Relaxed surfaces of ZnCd3O4 (R32)

Miller indices refer to the conventional cell with roughly a = 8.6 Å, c = 21.1 Å. A slab's termination, or an adsorbate's site, needn't be the most stable one. Unless it was free, the lattice is the bulk crystal's, which may come from another functional.

A (10-14) slab (27 Cd, 36 O and 9 Zn atoms), relaxed in r2SCAN+rVV10:
72
Lattice="8.4555 0 0 0 12.0452 0 0 0 25.5104" pbc="T T F"
O 3.15 4.45 7.28
O 1.167 7.497 7.28
O 0.949 1.272 7.461
O 3.152 10.747 7.529
Cd 5.107 4.123 7.587
Cd 7.678 7.274 7.741
Zn 7.66 1.224 7.909
Cd 5.08 10.318 7.861
Cd 1.971 2.949 8.268
Zn 2.058 0.011 8.425
O 6.536 2.77 8.373
O 6.218 5.883 8.385
Cd 2.277 6.029 8.436
Cd 2.022 9.105 8.373
O 6.496 11.897 8.514
O 6.531 8.976 8.634
O 0.93 10.718 9.398
Cd 5.213 1.31 9.492
O 3.068 1.382 9.472
O 1.068 4.517 9.54
Zn 7.463 10.495 9.533
Cd 7.362 4.405 9.609
Cd 5.248 7.419 9.606
O 3.085 7.629 9.725
O 7.332 10.568 11.498
Cd 3.107 1.649 11.641
O 5.316 1.622 11.645
Cd 1.106 10.58 11.551
Cd 1.101 4.678 11.707
Zn 3.193 7.554 11.701
O 7.344 4.787 11.755
O 5.168 7.418 11.777
O 2.222 9.018 12.606
Cd 6.292 9.053 12.676
O 2.043 0.087 12.755
Cd 6.423 0.087 12.755
Cd 6.292 3.167 12.834
O 2.358 6.11 12.755
Zn 6.255 6.11 12.755
O 2.222 3.201 12.905
O 5.168 4.801 13.734
Zn 3.193 4.666 13.809
O 7.344 7.432 13.756
Cd 1.101 7.541 13.803
Cd 3.107 10.57 13.87
O 5.316 10.597 13.865
Cd 1.106 1.639 13.96
O 7.332 1.652 14.012
O 3.085 4.59 15.785
Cd 5.248 4.8 15.904
Cd 7.362 7.814 15.901
Zn 7.463 1.724 15.977
O 1.068 7.702 15.971
O 3.068 10.837 16.038
Cd 5.213 10.91 16.019
O 0.93 1.501 16.112
O 6.531 3.244 16.876
O 6.496 0.322 16.997
Zn 2.058 0.163 17.085
Cd 2.022 3.115 17.137
Cd 2.277 6.191 17.074
O 6.218 6.337 17.125
O 6.536 9.449 17.137
Cd 1.971 9.27 17.242
Cd 5.08 1.902 17.65
Zn 7.66 10.995 17.602
Cd 7.678 4.945 17.77
Cd 5.107 8.096 17.923
O 3.152 1.472 17.981
O 0.949 10.948 18.049
O 1.167 4.722 18.23
O 3.15 7.769 18.231

A (11-20) slab (27 Cd, 36 O and 9 Zn atoms), relaxed in r2SCAN+rVV10 with the first 24 atoms held:
72
Lattice="8.5786 0 0 0.2444 12.0428 0 0 0 25.1051" pbc="T T F"
Zn 7.577 1.448 11.418
Zn 1.246 10.595 11.418
O 5.597 1.519 11.539
Cd 1.199 4.465 11.494
O 3.384 4.717 11.51
O 5.439 7.326 11.51
Cd 7.624 7.577 11.494
O 3.226 10.524 11.539
O 0 0 12.285
Cd 4.289 0 12.444
O 8.485 2.924 12.383
O 0.338 9.119 12.383
Cd 4.426 3.071 12.544
Cd 4.397 8.972 12.544
O 0.122 6.021 12.595
Zn 4.411 6.021 12.596
O 3.208 1.562 13.532
O 5.615 10.481 13.532
Cd 1.036 1.432 13.552
Cd 7.502 4.485 13.563
Cd 1.321 7.558 13.563
Cd 7.787 10.61 13.552
O 5.34 4.68 13.687
O 3.483 7.363 13.687
O 1.019 1.281 7.331
O 7.379 4.541 7.344
O 1.444 7.502 7.344
O 7.804 10.762 7.331
Cd 2.987 1.621 7.59
Zn 5.593 4.539 7.589
Zn 3.23 7.504 7.589
Cd 5.836 10.422 7.59
O 4.411 6.021 8.029
Cd 8.53 2.942 8.185
O 4.464 3.079 8.182
Cd 0.122 6.021 8.185
O 4.359 8.964 8.182
Cd 0.293 9.101 8.185
O 4.289 0 8.3
Zn 0 0 8.38
Cd 5.513 1.479 9.33
O 1.176 4.426 9.299
Cd 3.305 4.612 9.328
Cd 5.518 7.431 9.328
O 7.647 7.617 9.299
Cd 3.31 10.564 9.33
O 7.645 1.366 9.467
O 1.178 10.677 9.467
Zn 5.457 4.575 15.646
Zn 3.366 7.468 15.646
O 1.015 1.337 15.731
Cd 3.167 1.534 15.715
Cd 5.656 10.509 15.715
O 7.808 10.706 15.731
O 7.402 4.498 15.778
O 1.421 7.545 15.778
O 4.411 6.021 16.541
O 4.482 3.102 16.581
O 4.341 8.94 16.581
Zn 0 0 16.825
O 4.289 0 16.818
Cd 0.122 6.021 16.756
Cd 8.568 2.949 16.91
Cd 0.255 9.094 16.91
Cd 5.681 1.528 17.446
Cd 3.08 4.556 17.378
Cd 5.743 7.486 17.378
Cd 3.142 10.515 17.446
O 7.629 1.297 17.888
O 1.137 4.473 17.863
O 7.685 7.569 17.863
O 1.194 10.746 17.888

A (21-34) slab (45 Cd, 60 O and 15 Zn atoms), relaxed in r2SCAN+rVV10 with the first 40 atoms held:
120
Lattice="8.5786 0 0 -0.2444 20.7608 0 0 0 25.6805" pbc="T T F"
O 5.095 13.835 10.862
Cd 7.543 3.397 11.014
O 7.375 8.581 11.039
Cd 5.243 19.001 11.042
O 5.37 3.457 11.131
Cd 5.203 8.672 11.133
Cd 7.258 13.848 11.093
O 7.406 19.216 11.129
O 3.139 12.04 12.095
O 1.186 6.982 12.231
Cd 2.968 17.304 12.226
Zn 1.002 1.668 12.265
O 2.981 1.807 12.252
Cd 0.955 12.173 12.309
Zn 3.165 6.925 12.359
O 0.783 17.463 12.422
Cd 4.182 13.837 12.835
O 0.093 3.311 12.907
Cd 4.153 3.527 12.934
Cd 8.456 8.6 12.943
O 4.045 19.104 12.855
Zn 8.334 19.105 12.854
O 4.167 8.471 13.035
O 8.241 13.792 13.048
O 0.928 0.011 13.314
Cd 3.091 0.023 13.545
Cd 1.076 5.177 13.494
Cd 3.131 10.334 13.467
O 2.964 15.518 13.491
O 3.239 5.391 13.581
O 0.959 10.393 13.584
Cd 0.792 15.609 13.586
O 7.306 18.976 14.547
Cd 7.38 3.48 14.679
Zn 5.169 8.604 14.717
O 7.149 8.744 14.705
O 5.353 13.919 14.683
Zn 7.332 13.861 14.811
Cd 5.122 19.11 14.761
O 5.195 3.639 14.875
O 2.971 18.971 7.289
O 2.877 8.708 7.39
O 1.277 13.883 7.412
O 1.177 3.601 7.597
Cd 3.331 3.559 7.815
Zn 1.009 8.696 7.79
Cd 0.93 19.232 7.8
O 4.494 5.223 7.956
O -0.052 10.155 8.037
Zn 3.097 13.985 7.955
O 4.293 15.347 8.104
Cd 4.093 20.449 8.146
O 8.105 20.663 8.161
Zn 0.273 5.026 8.268
Cd 3.928 10.208 8.26
Cd 0.026 15.245 8.279
O 0.943 6.848 8.354
Cd 3.212 6.845 8.406
Cd 0.979 11.983 8.37
Cd 3.17 17.136 8.393
O 3.209 1.546 8.514
Cd 0.941 1.677 8.484
O 0.951 17.203 8.635
O 3.208 12.203 8.692
O 7.594 5.152 9.718
O 5.592 0.087 9.814
Zn 5.184 15.528 9.811
O 7.168 15.649 9.802
Zn 7.582 0.027 9.945
Cd 5.402 5.313 9.925
Cd 7.38 10.435 9.854
O 5.19 10.54 9.966
Cd 0.077 6.972 10.367
O -0.065 12.23 10.356
Zn 4.154 12.179 10.411
O 4.233 17.164 10.419
O 0.044 1.574 10.55
Cd 4.24 1.696 10.466
Cd 8.357 17.384 10.459
O 4.022 6.905 10.551
O 8.493 5.232 15.344
Zn 4.156 5.261 15.316
Cd -0.231 20.753 15.299
O 4.223 10.208 15.405
Cd 8.351 10.422 15.401
Cd 4.04 15.527 15.394
O 8.375 15.364 15.513
O 3.817 20.702 15.512
O 5.055 6.954 15.793
Cd 7.224 6.892 15.927
Cd 5.267 12.067 15.9
Cd 7.294 17.225 15.9
Cd 5.231 1.749 16.04
O 7.41 1.703 15.985
O 7.442 12.309 15.999
O 5.125 17.315 16.016
O 3.105 5.222 16.996
O 1.154 0.135 17.166
O 2.773 15.772 17.18
Zn 3.179 0.089 17.344
O 0.85 10.708 17.327
Zn 0.741 15.602 17.289
Cd 0.871 5.356 17.373
Cd 3.124 10.483 17.396
Zn 0.095 12.494 17.444
Cd 3.773 7.236 17.479
Cd 0.162 2.024 17.631
Cd 3.772 17.668 17.617
O 4.251 12.243 17.795
O 8.362 17.196 17.777
O 4.192 1.617 17.911
O 8.182 7.014 17.856
Cd 2.943 13.774 18.04
Cd 3.123 3.338 18.063
Cd 0.672 8.722 18.144
Cd 0.843 18.897 18.073
O 0.832 13.938 18.267
O 2.797 8.687 18.504
O 2.896 19.29 18.48
O 1.06 3.59 18.577

A (20-25) slab (36 Cd, 48 O and 12 Zn atoms), relaxed in r2SCAN+rVV10 with the first 38 atoms held:
96
Lattice="8.4555 0 0 -4.2278 18.6545 0 0 0 26.2905" pbc="T T F"
Cd 3.135 2.309 11.244
O 5.324 2.313 11.238
O 2.344 6.932 11.29
Zn 6.261 6.932 11.29
Cd 3.135 11.555 11.337
O 5.324 11.55 11.343
O 3.09 17.928 11.788
Cd 1.077 8.577 11.936
Cd -3.162 17.938 11.898
Cd 6.313 4.079 12.041
O -1.108 8.451 11.96
O 2.246 4.123 12.111
O 5.169 5.865 12.524
Zn 3.211 5.78 12.622
O 2.034 1.071 12.675
Cd 6.413 1.071 12.675
Zn -1.016 15.016 12.728
O 0.942 14.931 12.826
O -1.982 16.672 13.239
Cd 2.085 16.717 13.309
Cd 5.305 12.218 13.414
O 3.119 12.344 13.39
Cd 1.066 2.858 13.452
O 7.318 2.868 13.562
Cd -1.093 9.24 14.013
O 1.097 9.245 14.007
O -1.883 13.864 14.06
Zn 2.033 13.864 14.06
Cd -1.093 18.487 14.106
O 1.097 18.482 14.112
O 3.09 6.205 14.557
Cd 5.294 6.215 14.667
O 3.119 15.383 14.729
Cd -3.151 15.509 14.705
Cd 2.085 11.01 14.81
O -1.982 11.055 14.88
O 0.942 12.797 15.293
Zn -1.016 12.712 15.391
O 0.997 1.115 7.245
Zn 7.674 1.211 7.646
O 6.541 2.743 7.788
O -1.112 17.172 7.874
Cd 1.743 2.938 8.037
Cd 0.858 17.036 8.233
Zn 2.048 0.011 8.428
O -3.046 13.994 8.434
O 0.975 4.765 8.51
O 2.299 18.616 8.559
Cd 7.289 4.407 8.734
Cd 3.442 14.052 8.86
Cd 5.206 1.687 9.108
O -1.079 11.013 9.12
O 3.058 1.594 9.177
Cd -2.165 15.801 9.164
Cd 0.915 10.917 9.375
O 2.246 15.815 9.359
O -3.284 17.616 9.741
O 2.032 12.752 9.836
Cd -1.998 12.797 9.895
Zn 3.238 17.487 9.868
O 5.242 7.938 9.979
Zn 3.483 8.137 10.339
O 2.326 9.699 10.448
Cd -2.179 9.753 10.454
Cd 1.122 5.276 10.578
O -1.098 5.416 10.628
Cd 1.016 14.522 10.676
O -1.147 14.634 10.792
Zn 7.479 3.308 15.484
Cd 2.243 8.019 15.493
O 6.242 8.026 15.519
O 0.951 3.201 15.593
O 6.51 4.973 16.022
Cd 5.12 9.863 16.013
O 3.075 0.537 16.186
Cd 5.225 0.496 16.187
Cd 2.086 5.003 16.176
O 3.111 9.828 16.284
Cd -0.776 6.793 16.499
O 6.533 2.159 16.782
Cd 3.184 16.133 16.826
O -3.12 16.182 16.777
Zn 2.035 2.112 16.864
O 1.19 6.794 16.93
Cd 5.092 3.768 17.105
O -1.086 13.051 17.302
Cd 1.013 13.562 17.326
O 3.123 3.598 17.447
O 2.254 18.022 17.643
Zn 7.65 0.908 17.724
Cd -2.201 17.954 17.761
Cd -1.848 14.852 17.919
O 0.95 1.093 18.105
O 2.075 15.016 18.29
Cd 0.874 16.751 18.732
O -1.148 16.556 19

A (21-31) slab (36 Cd, 48 O and 12 Zn atoms), relaxed in r2SCAN+rVV10 with the first 40 atoms held:
96
Lattice="8.5786 0 0 -3.9227 18.5523 0 0 0 26.0134" pbc="T T F"
Zn 0.244 12.189 10.695
O 4.534 12.189 10.694
O -0.941 16.814 10.691
Zn 7.577 1.178 11.25
O 4.749 15.253 11.194
Cd 3.335 10.472 11.287
Cd 0.23 15.074 11.317
O 5.597 1.219 11.384
O 1.173 10.635 11.452
O 4.656 18.123 11.764
Cd 0.367 18.087 11.919
Cd 1.199 4.099 12.012
Cd -2.846 13.465 11.987
O 3.384 4.34 12.084
O -0.684 13.246 12.063
O -0.093 2.396 12.526
O 1.448 16.318 12.623
Cd 4.426 2.502 12.717
O 5.439 6.88 12.679
Cd -0.955 7.129 12.721
Cd 3.62 16.44 12.671
Cd 1.036 0.677 13.324
O 3.208 0.807 13.335
Zn 1.246 10.085 13.334
O 0.122 5.363 13.438
Zn 4.411 5.363 13.439
O 3.226 9.988 13.436
O 0.338 8.427 13.938
Cd 7.502 3.646 14.031
Zn -0.757 12.904 13.994
Cd 4.397 8.247 14.061
O -2.737 12.945 14.128
O 5.34 3.808 14.196
O 0.244 11.297 14.508
Cd 1.321 6.639 14.731
Cd 4.534 11.26 14.663
O 3.483 6.42 14.808
Cd 1.443 15.825 14.756
O 3.628 16.066 14.829
O 0.151 14.122 15.271
O 1.038 1.943 7.277
Cd 3.041 2.285 7.508
O 4.292 0.55 7.844
O 7.405 5.18 7.959
Zn 5.62 5.095 8.224
Zn 0.363 0.507 8.334
Cd -0.076 3.414 8.393
O 4.522 3.529 8.47
O 1.472 8.018 8.672
O -2.934 17.379 8.686
Cd -0.81 17.657 8.681
Zn 3.26 7.966 8.9
O 4.421 6.411 9.003
Cd 5.535 1.624 9.189
Cd 0.17 6.376 9.163
O 7.682 1.563 9.334
O -0.751 11.187 9.358
Cd 5.851 10.862 9.581
O 4.406 9.243 9.794
Cd 0.301 9.379 9.841
O 1.19 4.537 9.852
Cd 3.326 4.72 9.933
O 1.278 13.701 10.006
Cd 3.258 13.969 10.301
Cd 5.544 7.488 10.574
O -0.904 7.668 10.598
Zn -2.936 16.884 10.557
O 1.017 0.082 15.421
O 5.594 9.49 15.365
Cd -0.814 9.633 15.406
Cd 3.167 0.298 15.461
Cd 4.653 14.199 15.576
Cd 1.57 12.501 15.697
Zn 5.47 3.277 16.093
O 7.419 3.192 16.204
O 3.528 12.467 16.157
O 0.357 17.094 16.189
Zn 4.647 17.093 16.203
Cd -1.042 15.475 16.473
O 4.477 1.629 16.651
Zn 3.393 6.104 16.757
Cd -0.009 1.408 16.907
O 1.428 6.082 16.877
O -2.998 15.571 16.929
Cd 1.755 18.448 17.133
O 4.451 4.47 17.309
Cd 5.581 8.724 17.402
O -0.921 9.201 17.525
O 3.705 18.137 17.518
Cd 0.09 4.407 17.625
Cd 3.082 2.901 17.76
Cd 0.166 7.486 17.895
O 4.269 7.269 18.03
O 1.145 2.641 18.22
Cd 5.727 5.763 18.51
O -0.858 5.852 18.885

A (10-17) slab (36 Cd, 48 O and 12 Zn atoms), relaxed in r2SCAN+rVV10 with the first 36 atoms held:
96
Lattice="8.4555 0 0 -4.2278 18.4852 0 0 0 26.4326" pbc="T T F"
O 3.119 12.773 11.469
Cd 5.305 12.897 11.504
O -2.193 17.575 11.585
Cd 2.185 17.575 11.585
Cd 1.077 3.768 11.666
O 7.347 3.891 11.701
Zn 3.211 6.575 12.31
Cd -1.093 15.826 12.307
O 1.097 15.819 12.31
Cd 6.313 2.062 12.37
O 5.169 6.456 12.359
O 2.246 2.071 12.453
O -1.137 9.6 12.779
Cd 1.066 9.559 12.882
O 2.344 4.948 12.982
Zn 6.261 4.948 12.982
Cd 1.066 0.337 13.082
O 7.318 0.296 13.185
O 2.246 7.826 13.511
O 5.169 3.44 13.604
Cd 6.313 7.834 13.594
Zn 3.211 3.321 13.654
Cd 3.135 12.556 13.657
O 5.324 12.562 13.654
O -1.108 6.005 14.263
Cd 1.077 6.128 14.298
Cd -2.043 10.806 14.379
O 2.034 10.806 14.379
Cd 1.077 15.485 14.46
O -1.108 15.608 14.495
Cd 3.135 9.057 15.101
O 5.324 9.051 15.104
Zn 3.211 18.292 15.105
Cd -2.143 13.779 15.164
O 2.246 13.787 15.247
O -3.286 18.172 15.154
O 3.046 4.5 7.291
Cd 5.075 4.527 7.503
O 6.455 2.954 7.933
O 1.163 7.621 7.995
Cd 2.263 2.766 8.28
Cd -0.806 7.541 8.424
O 3.207 0.991 8.732
Cd 5.297 1.445 8.735
Cd 2.139 5.849 8.71
O 6.265 5.922 8.702
O 3.107 10.681 8.936
Cd 5.08 10.478 9.222
O 1.063 4.069 9.507
Cd 7.349 4.122 9.51
Cd 2.114 8.849 9.479
O 0.983 13.239 9.533
O -2.023 8.846 9.677
Zn -0.774 13.278 9.922
O 3.121 16.398 10.032
Zn 2.022 11.734 10.142
O -1.868 11.704 10.189
Cd 5.225 7.066 10.255
Cd -3.322 16.272 10.281
O 3.056 7.036 10.381
O -1.972 14.595 10.678
Cd 2.106 14.628 10.707
O 5.381 0.853 10.823
O 0.948 10.188 10.803
Cd 3.189 0.813 10.902
Zn -0.981 10.065 10.863
O 3.075 2.775 15.548
Cd 5.238 2.811 15.702
Zn -2.224 16.628 15.838
O 2.35 16.662 15.802
Cd 1.138 12.069 15.942
O -1.104 12.003 15.957
Zn 3.442 15.077 16.047
O 6.415 1.029 16.308
Cd -1.07 5.757 16.442
O -3.251 15.108 16.43
Cd 2.096 1.001 16.512
O 1.092 5.805 16.461
Cd 0.842 17.876 16.78
Cd 2.17 4.003 17.149
O -1.133 17.661 17.052
O 6.291 3.993 17.227
O 3.028 8.763 17.281
Cd 5.182 8.784 17.302
Cd 7.648 2.339 17.532
Zn -0.973 11.151 17.678
O 1.16 2.274 17.954
O 6.445 7.013 18.01
O 0.908 11.403 17.957
Cd 2.054 6.893 18.156
Zn 1.712 9.787 18.243
Cd 5.122 5.388 18.443
O -1.945 9.871 18.56
O 3.135 5.157 18.702
Zn -0.863 8.329 18.85
O 0.923 8.346 19.22

A (0001) slab (18 Cd, 24 O and 6 Zn atoms), relaxed in r2SCAN+rVV10 with the first 24 atoms held:
48
Lattice="8.4555 0 0 -4.2278 7.3227 0 0 0 26.9008" pbc="T T F"
O 3.131 0.541 10.717
Cd 5.32 0.549 10.717
Cd 2.043 2.441 10.717
O 6.421 2.441 10.717
O 3.131 4.34 10.717
Cd 5.32 4.333 10.717
Cd -1.066 1.859 12.577
Cd 3.151 5.47 12.577
Cd -2.085 7.316 12.577
O 6.21 0.017 12.657
O 1.137 1.936 12.657
O 5.336 5.37 12.657
Zn 1.016 3.121 14.244
O -0.942 3.251 14.244
Zn -2.033 4.882 14.244
O 1.883 4.882 14.244
O -0.942 6.513 14.244
Zn 1.016 6.642 14.244
O 5.365 0.505 15.831
O 1.982 2.424 15.831
O 5.336 4.394 15.831
Cd 3.162 0.582 15.911
Cd 6.371 2.448 15.911
Cd 3.151 4.293 15.911
O 1.923 0.009 7.173
O 7.486 1.661 7.173
O 3.274 5.653 7.173
Zn 6.713 0.038 7.505
Zn 0.904 1.49 7.505
Zn 5.066 5.794 7.505
O 1.062 2.909 8.804
Cd -1.179 3.066 8.771
Cd 2.162 4.768 8.771
O -2.24 4.948 8.804
Cd -0.983 6.811 8.771
O 1.178 6.788 8.804
O 2.22 0.029 17.795
Cd 1.069 1.875 17.773
O 7.321 1.908 17.795
O 3.143 5.386 17.795
Cd -3.139 5.46 17.773
Cd 2.07 7.311 17.773
Cd -1.086 3.284 19.472
Cd 1.927 4.74 19.472
Cd -0.841 6.622 19.472
O 1.014 2.908 19.68
O -2.216 4.99 19.68
O 1.202 6.747 19.68

A (10-11) slab (18 Cd, 24 O and 6 Zn atoms), relaxed in r2SCAN+rVV10 with the first 23 atoms held:
48
Lattice="8.4555 0 0 -4.2278 7.4645 0 0 0 26.7211" pbc="T T F"
O -1.108 5.805 10.749
Zn 2.033 0 10.808
O 6.572 0 10.808
Cd 5.305 1.768 10.797
Cd 1.077 5.697 10.818
O 3.119 1.66 10.866
O -3.286 6.931 12.349
Cd 3.135 3.154 12.479
O 5.324 3.156 12.472
Zn 3.211 6.889 12.471
Cd -2.143 5.093 12.563
O 2.246 5.161 12.611
O 7.318 0.537 14.11
Cd 1.066 0.587 14.209
O 2.034 2.535 14.268
Cd 6.413 2.535 14.268
Cd 1.066 4.483 14.326
O -1.137 4.533 14.425
O -1.982 7.374 15.924
Cd 2.085 7.441 15.972
Cd 3.135 1.916 16.056
O 5.324 1.914 16.063
Zn -1.016 5.646 16.064
O 3.067 3.066 7.248
O -2.152 4.798 7.272
Cd 5.112 3.003 7.5
O 3.124 6.98 7.503
Cd 2.394 5.065 7.567
Cd -3.235 6.485 7.637
Cd 2.06 2.343 9.021
O 6.48 2.304 9.006
Zn 7.438 0.587 9.124
Cd -1.057 4.329 9.074
O 0.966 0.493 9.229
O 1.105 4.307 9.151
O 0.95 5.593 16.211
O 3.07 3.388 17.689
O -1.889 5.04 17.7
Cd 5.223 3.293 17.803
Zn 2.049 5.109 17.796
O 3.148 6.737 17.791
Cd -3.074 6.846 17.805
Zn -0.753 4.247 19.041
Cd 7.309 0.915 19.164
Cd 1.776 2.562 19.263
O 1.026 4.558 19.347
O 1.001 0.694 19.48
O 6.539 2.795 19.455

A (10-17) slab (36 Cd, 48 O and 12 Zn atoms), relaxed in r2SCAN+rVV10 with the first 39 atoms held:
96
Lattice="8.4555 0 0 -4.2278 18.4852 0 0 0 26.2016" pbc="T T F"
O -1.982 16.915 10.771
O -1.137 5.959 11.098
Cd 1.066 5.918 11.201
O 2.344 1.307 11.301
Zn 6.261 1.307 11.301
Cd -3.162 15.182 11.401
O 3.09 15.141 11.504
O 2.246 4.185 11.83
Cd 6.313 4.193 11.913
O 0.942 18.285 11.923
Cd 3.135 8.915 11.976
O 5.324 8.921 11.973
Zn -1.016 18.165 11.973
O 7.347 2.364 12.582
Cd 1.077 2.487 12.617
O 2.034 7.165 12.698
Cd 6.413 7.165 12.698
Cd 1.077 11.844 12.779
O -1.108 11.967 12.814
Cd 3.135 5.416 13.42
O 5.324 5.41 13.423
Zn 3.211 14.651 13.423
Cd -2.143 10.138 13.483
O -3.286 14.531 13.473
O 2.246 10.146 13.566
O -1.137 17.676 13.892
Cd 1.066 17.635 13.995
Zn -2.195 13.024 14.095
O 2.344 13.024 14.095
Cd 1.066 8.413 14.195
O -1.137 8.372 14.298
O 2.246 15.901 14.625
O 5.169 11.516 14.718
Cd -2.143 15.91 14.707
Cd 7.363 2.146 14.77
O 1.097 2.153 14.767
Zn 3.211 11.396 14.767
O -1.108 14.08 15.376
Cd 1.077 14.204 15.411
O 3.051 6.87 7.261
Cd 5.07 6.806 7.465
O 0.968 9.555 7.833
O 6.455 5.234 7.933
Cd 2.256 5.087 8.185
Zn -0.783 9.566 8.266
Zn 2.009 8.041 8.395
O 3.16 12.662 8.403
O 6.533 8.048 8.51
O 3.18 3.341 8.713
Cd 5.303 3.721 8.7
Cd 5.154 12.535 8.655
Cd 2.075 10.929 9.038
Zn -1.014 6.376 9.148
O 0.922 6.508 9.102
O -1.934 10.912 9.07
O 1.205 15.673 9.121
Cd -0.763 15.583 9.542
O 3.089 9.065 9.776
Cd 5.238 9.23 9.819
O -2.152 13.96 9.848
Cd 2.221 13.92 9.876
O 7.34 0.296 10.038
Cd 0.876 0.092 10.29
Zn 3.218 2.916 10.615
O 1.113 12.148 10.622
Cd -1.042 12.21 10.636
Cd 2.119 16.939 10.589
O 5.189 2.815 10.661
Cd 2.169 0.376 15.548
O 6.322 0.354 15.564
Cd 5.215 5.075 15.576
O 3.072 5.213 15.596
Cd 3.447 17.176 15.9
Zn -0.994 7.921 16.219
O 0.939 7.838 16.299
O -3.022 17.07 16.299
Cd 2.055 3.365 16.365
O 6.465 3.398 16.356
O 3.057 10.902 16.677
Cd 5.13 1.717 16.756
O 6.531 6.286 16.849
Cd 5.227 10.921 16.841
Zn 1.995 6.268 16.925
O 3.131 1.635 17.008
Zn -0.812 4.737 17.115
O -2.01 9.124 17.441
O 0.941 4.767 17.526
Cd -1.12 13.542 17.486
O 0.968 14.023 17.572
Cd 2.093 9.131 17.696
Cd 5.061 7.533 17.864
Cd 1.917 12.237 17.95
O 3.088 7.29 18.157
O -2.226 12.042 18.377
Cd -0.821 10.461 18.703
O 1.195 10.537 19.042

A (20-25) slab (36 Cd, 48 O and 12 Zn atoms), relaxed in r2SCAN+rVV10 with the first 37 atoms held:
96
Lattice="8.4555 0 0 -4.2278 18.6545 0 0 0 26.1779" pbc="T T F"
O -1.982 13.196 10.831
O 0.942 14.938 11.245
Zn -1.016 14.853 11.343
Zn -1.016 5.434 11.449
O -2.193 10.143 11.396
Cd 2.185 10.143 11.396
O 0.942 5.349 11.547
Cd 2.085 7.135 12.03
O 6.473 7.091 11.96
Cd 5.305 2.637 12.135
O 3.119 2.763 12.111
Cd 5.294 11.931 12.173
O 3.09 11.94 12.283
O -3.131 18.318 12.728
Cd 3.135 18.313 12.734
Zn 2.033 4.282 12.78
O 6.572 4.282 12.78
Cd -1.093 8.905 12.827
O 1.097 8.901 12.832
O -1.137 15.278 13.277
O 3.119 5.802 13.45
Cd 5.305 5.928 13.426
Cd 1.066 15.288 13.388
Cd 2.085 1.429 13.531
O 6.473 1.474 13.6
O 0.942 3.215 14.014
Zn 7.439 3.13 14.112
Zn 3.211 12.366 14.218
Cd -2.043 17.075 14.165
O 2.034 17.075 14.165
O 5.169 12.281 14.316
O 2.246 14.022 14.729
Cd -2.143 14.067 14.799
Cd 5.294 0.208 14.942
Cd 1.077 9.568 14.904
O -1.108 9.694 14.88
O 3.09 0.218 15.052
O 5.46 4.517 7.131
Cd 3.453 4.47 7.515
O 7.377 1.412 7.811
Cd 0.914 1.355 8.116
O 2.244 6.16 8.091
Cd 6.11 6.262 8.175
O 2.058 3.163 8.524
Cd 6.466 3.21 8.528
O 5.059 8.005 8.468
O 0.962 17.057 8.745
Zn 3.239 7.521 8.8
Zn -0.789 17.233 9.124
O 2.297 0.141 9.239
Cd 6.259 0.195 9.179
Cd 1.015 4.953 9.367
O 3.099 14.516 9.365
O 7.302 5.037 9.513
Cd 5.069 14.385 9.702
O 1.168 11.329 9.904
Cd 3.177 2.026 10.045
O 5.338 2.018 10.035
O -1.94 15.987 10.025
Zn 2.03 16.008 9.963
Cd -0.804 11.394 10.333
O 3.119 8.335 10.558
Cd 5.341 8.371 10.572
Cd 2.069 13.127 10.655
O 3.087 17.556 10.682
Cd -3.224 17.653 10.656
Cd 3.189 6.55 15.509
O 5.346 6.608 15.494
Zn -2.171 11.236 15.613
O 2.312 11.246 15.571
O -3.122 15.836 15.599
Cd 3.134 15.816 15.609
Cd 0.848 12.843 15.876
O 7.317 3.493 16.06
Cd 1.03 3.584 16.174
O -1.133 12.757 16.201
O 2.343 8.435 16.348
Cd 6.294 8.401 16.391
Zn 3.473 10.012 16.472
O 5.226 10.19 16.842
Cd 6.498 5.356 16.917
Zn 3.269 0.618 17.006
O 2.04 5.383 16.988
O 5.224 0.555 17.097
Cd 0.933 7.223 17.427
O 2.299 2.343 17.489
Cd -3.105 16.779 17.531
O 3.207 16.567 17.619
O -1.057 7.137 17.717
Cd 6.297 2.403 17.765
Cd 3.464 4.111 17.981
Zn 2.367 18.16 17.955
O -1.868 18.21 18.327
O 5.429 4.22 18.427
Cd 0.943 1.116 18.691
O 7.386 0.96 18.925

A (10-11) slab (18 Cd, 24 O and 6 Zn atoms), relaxed in r2SCAN+rVV10 with the first 23 atoms held:
48
Lattice="8.4555 0 0 -4.2278 7.4645 0 0 0 26.737" pbc="T T F"
Cd 1.066 5.657 10.65
Cd 2.185 0.14 10.708
O 6.262 0.14 10.708
Cd 5.294 2.088 10.767
O 3.09 2.138 10.866
Cd -2.143 5.047 12.413
O 2.246 4.979 12.365
Zn 3.211 3.251 12.505
O -3.131 6.984 12.503
Cd 3.135 6.986 12.497
O 5.169 3.209 12.627
O 7.347 1.016 14.11
Cd 1.077 0.908 14.179
O 2.344 2.675 14.168
Zn 6.261 2.675 14.168
O -1.108 4.335 14.226
Cd 1.077 4.443 14.157
O 5.169 2.142 15.71
Zn 3.211 2.1 15.832
Cd -1.093 5.829 15.84
O 1.097 5.832 15.833
Cd 6.313 0.304 15.924
O 2.246 0.372 15.972
O 3.102 3.437 7.236
O -1.889 5.01 7.232
O 3.178 6.781 7.296
Cd -3.137 6.622 7.449
Cd 5.128 3.437 7.459
Zn 2.342 5.172 7.554
O 0.969 4.56 8.767
O 1.078 0.728 8.916
Cd 7.326 0.776 8.874
Zn -0.989 4.512 8.866
Cd 2.054 2.644 8.958
O 6.476 2.77 9.04
O -1.136 5.598 10.538
O 3.074 3.22 17.464
Cd 5.248 3.283 17.597
O -2.11 5.19 17.684
Cd 2.178 5.248 17.673
O 3.151 7.202 17.727
Cd -3.074 7.117 17.769
Zn 7.48 1.136 19.066
Cd 1.915 2.571 19.178
Cd -0.779 4.382 19.186
O 6.438 2.626 19.266
O 0.854 0.849 19.536
O 1.238 4.582 19.498
